Relaxed structures: Im-3m Li(100) on Pm-3m Fe4N(100)

5 cells of Li(100) on 4 of Fe4N(100), with [012] along [010]; the film is strained by −2.4% and −2.4% in the plane and +4.8% along its normal. The learned potential PET-MAD placed the film on the substrate, for up to three pairs of terminations. DFT then relaxed up to 6 Å on each side of the interface, with the rest of the substrate held and the rest of the film rigid, and the same atoms of each slab alone.

The interface (Fe64Li35N16), relaxed in r2SCAN+rVV10:
115
Lattice="7.5788 0 0 0 7.5788 0 0 0 40.32" pbc="T T F"
Fe 1.895 0 7.327
Fe 5.684 0 7.327
Fe 0 1.895 7.327
N 1.895 1.895 7.327
Fe 3.789 1.895 7.327
N 5.684 1.895 7.327
Fe 1.895 3.789 7.327
Fe 5.684 3.789 7.327
Fe 0 5.684 7.327
N 1.895 5.684 7.327
Fe 3.789 5.684 7.327
N 5.684 5.684 7.327
Fe 0 0 9.222
Fe 3.789 0 9.222
Fe 1.895 1.895 9.222
Fe 5.684 1.895 9.222
Fe 0 3.789 9.222
Fe 3.789 3.789 9.222
Fe 1.895 5.684 9.222
Fe 5.684 5.684 9.222
Fe 1.895 0 11.116
Fe 5.684 0 11.116
Fe 0 1.895 11.116
N 1.895 1.895 11.116
Fe 3.789 1.895 11.116
N 5.684 1.895 11.116
Fe 1.895 3.789 11.116
Fe 5.684 3.789 11.116
Fe 0 5.684 11.116
N 1.895 5.684 11.116
Fe 3.789 5.684 11.116
N 5.684 5.684 11.116
Fe 0 0 13.011
Fe 3.789 0 13.011
Fe 1.895 1.895 13.011
Fe 5.684 1.895 13.011
Fe 0 3.789 13.011
Fe 3.789 3.789 13.011
Fe 1.895 5.684 13.011
Fe 5.684 5.684 13.011
Fe 1.895 0 14.906
Fe 5.684 0 14.906
Fe 0 1.895 14.906
N 1.895 1.895 14.906
Fe 3.789 1.895 14.906
N 5.684 1.895 14.906
Fe 1.895 3.789 14.906
Fe 5.684 3.789 14.906
Fe 0 5.684 14.906
N 1.895 5.684 14.906
Fe 3.789 5.684 14.906
N 5.684 5.684 14.906
Fe 7.578 0.003 16.798
Fe 1.889 1.9 16.79
Fe 5.686 1.899 16.794
Fe 3.789 3.791 16.801
Fe 7.575 3.795 16.803
Fe 1.89 5.683 16.793
Fe 5.685 5.683 16.794
Fe 3.789 7.577 16.796
Fe 1.891 0.003 18.655
Fe 5.685 0.002 18.66
N 1.891 1.899 18.695
Fe 3.787 1.894 18.651
N 5.681 1.897 18.705
Fe 7.574 1.902 18.68
Fe 1.887 3.796 18.674
Fe 5.684 3.792 18.684
N 1.892 5.688 18.703
Fe 3.786 5.685 18.662
N 5.682 5.688 18.703
Fe 7.576 5.693 18.68
Fe 0.015 3.823 20.422
Fe 3.775 3.813 20.406
Fe 0.016 7.56 20.424
Fe 3.77 7.558 20.422
Fe 1.918 1.882 20.654
Fe 5.649 1.861 20.681
Fe 1.907 5.725 20.68
Fe 5.658 5.717 20.675
Li 0.015 1.872 22.489
Li 5.678 3.812 22.492
Li 3.748 1.88 22.587
Li 1.953 3.8 22.562
Li 1.932 0.036 22.736
Li 3.77 5.65 22.742
Li 0.002 5.711 22.682
Li 5.688 7.55 22.698
Li 5.502 2.183 24.707
Li 0.256 3.5 24.727
Li 5.587 5.111 25.214
Li 0.173 0.608 25.274
Li 1.734 5.752 25.341
Li 4.061 7.513 25.432
Li 2.863 2.817 25.465
Li 2.116 0.565 27.469
Li 5.147 2.081 27.469
Li 0.6 3.597 27.469
Li 3.632 5.113 27.469
Li 6.663 6.628 27.469
Li 7.418 1.327 29.235
Li 2.871 2.843 29.235
Li 5.903 4.358 29.235
Li 1.355 5.874 29.235
Li 4.387 7.39 29.235
Li 2.112 0.575 31.018
Li 5.144 2.09 31.018
Li 0.597 3.606 31.018
Li 3.628 5.122 31.018
Li 6.66 6.638 31.018
Li 7.414 1.335 32.942
Li 2.867 2.85 32.942
Li 5.898 4.366 32.942
Li 1.351 5.882 32.942
Li 4.383 7.398 32.942

The strained slab of Im-3m Li(100) alone (Li35), relaxed in r2SCAN+rVV10:
35
Lattice="7.5788 0 0 0 7.5788 0 0 0 24" pbc="T T F"
Li 7.39 1.359 6.295
Li 2.844 2.874 6.291
Li 5.876 4.389 6.295
Li 1.328 5.907 6.291
Li 4.361 7.42 6.294
Li 2.087 0.599 8.347
Li 5.116 2.114 8.347
Li 0.574 3.631 8.347
Li 3.601 5.144 8.347
Li 6.636 6.66 8.348
Li 7.392 1.353 10.248
Li 5.878 4.383 10.249
Li 4.362 7.415 10.249
Li 2.846 2.868 10.251
Li 1.331 5.9 10.251
Li 2.089 0.591 11.99
Li 5.121 2.107 11.99
Li 0.574 3.623 11.99
Li 3.605 5.138 11.99
Li 6.637 6.654 11.99
Li 7.392 1.353 13.757
Li 2.845 2.868 13.757
Li 5.876 4.384 13.757
Li 1.329 5.9 13.757
Li 4.361 7.416 13.757
Li 2.086 0.6 15.539
Li 5.118 2.116 15.539
Li 0.57 3.632 15.539
Li 3.602 5.148 15.539
Li 6.633 6.663 15.539
Li 7.388 1.36 17.463
Li 2.841 2.876 17.463
Li 5.872 4.392 17.463
Li 1.325 5.908 17.463
Li 4.356 7.423 17.463

The interface (Fe64Li35N16), relaxed in r2SCAN+rVV10:
115
Lattice="7.5788 0 0 0 7.5788 0 0 0 40.32" pbc="T T F"
Fe 0 0 7.396
Fe 3.789 0 7.396
Fe 1.895 1.895 7.396
Fe 5.684 1.895 7.396
Fe 0 3.789 7.396
Fe 3.789 3.789 7.396
Fe 1.895 5.684 7.396
Fe 5.684 5.684 7.396
Fe 1.895 0 9.29
Fe 5.684 0 9.29
Fe 0 1.895 9.29
N 1.895 1.895 9.29
Fe 3.789 1.895 9.29
N 5.684 1.895 9.29
Fe 1.895 3.789 9.29
Fe 5.684 3.789 9.29
Fe 0 5.684 9.29
N 1.895 5.684 9.29
Fe 3.789 5.684 9.29
N 5.684 5.684 9.29
Fe 0 0 11.185
Fe 3.789 0 11.185
Fe 1.895 1.895 11.185
Fe 5.684 1.895 11.185
Fe 0 3.789 11.185
Fe 3.789 3.789 11.185
Fe 1.895 5.684 11.185
Fe 5.684 5.684 11.185
Fe 1.895 0 13.079
Fe 5.684 0 13.079
Fe 0 1.895 13.079
N 1.895 1.895 13.079
Fe 3.789 1.895 13.079
N 5.684 1.895 13.079
Fe 1.895 3.789 13.079
Fe 5.684 3.789 13.079
Fe 0 5.684 13.079
N 1.895 5.684 13.079
Fe 3.789 5.684 13.079
N 5.684 5.684 13.079
Fe 0 0 14.974
Fe 3.789 0 14.974
Fe 1.895 1.895 14.974
Fe 5.684 1.895 14.974
Fe 0 3.789 14.974
Fe 3.789 3.789 14.974
Fe 1.895 5.684 14.974
Fe 5.684 5.684 14.974
Fe 1.895 0.002 16.849
Fe 5.683 0.001 16.848
Fe 0 1.895 16.854
N 1.894 1.894 16.869
Fe 3.789 1.896 16.859
N 5.684 1.893 16.87
Fe 1.894 3.788 16.863
Fe 5.683 3.788 16.864
Fe -0.001 5.684 16.851
N 1.894 5.686 16.863
Fe 3.789 5.683 16.856
N 5.684 5.686 16.864
Fe 0.002 0.006 18.741
Fe 3.79 0.007 18.74
Fe 1.9 5.671 18.747
Fe 5.681 5.664 18.748
Fe 1.901 1.915 18.763
Fe 5.678 1.913 18.762
Fe 0 3.784 18.754
Fe 3.789 3.785 18.76
Fe 1.93 0.012 20.519
Fe 0.003 5.64 20.547
Fe 5.669 7.575 20.513
Fe 0 1.94 20.575
Fe 3.791 1.958 20.621
Fe 1.912 3.793 20.644
Fe 5.675 3.777 20.646
Fe 3.794 5.634 20.585
N 1.891 1.894 20.744
N 5.688 1.877 20.747
N 1.896 5.698 20.702
N 5.69 5.685 20.711
Li 0.009 0.009 22.37
Li 3.822 0.005 22.489
Li 1.898 5.692 22.589
Li 5.664 5.687 22.616
Li 1.892 1.909 22.686
Li 5.666 1.859 22.696
Li 0.006 3.784 22.664
Li 3.816 3.831 22.73
Li 7.354 6.058 24.742
Li 2.077 7.364 24.745
Li 7.372 1.327 25.112
Li 1.997 4.374 25.236
Li 3.652 1.939 25.304
Li 5.929 3.743 25.32
Li 4.676 6.538 25.384
Li 5.518 1.208 27.396
Li 0.97 2.723 27.396
Li 4.002 4.239 27.396
Li 7.033 5.755 27.396
Li 2.486 7.271 27.396
Li 0.21 0.454 29.162
Li 3.242 1.969 29.162
Li 6.273 3.485 29.162
Li 1.726 5.001 29.162
Li 4.757 6.517 29.162
Li 5.515 1.217 30.945
Li 0.967 2.733 30.945
Li 3.999 4.249 30.945
Li 7.03 5.764 30.945
Li 2.483 7.28 30.945
Li 0.206 0.461 32.869
Li 3.237 1.977 32.869
Li 6.269 3.493 32.869
Li 1.722 5.008 32.869
Li 4.753 6.524 32.869
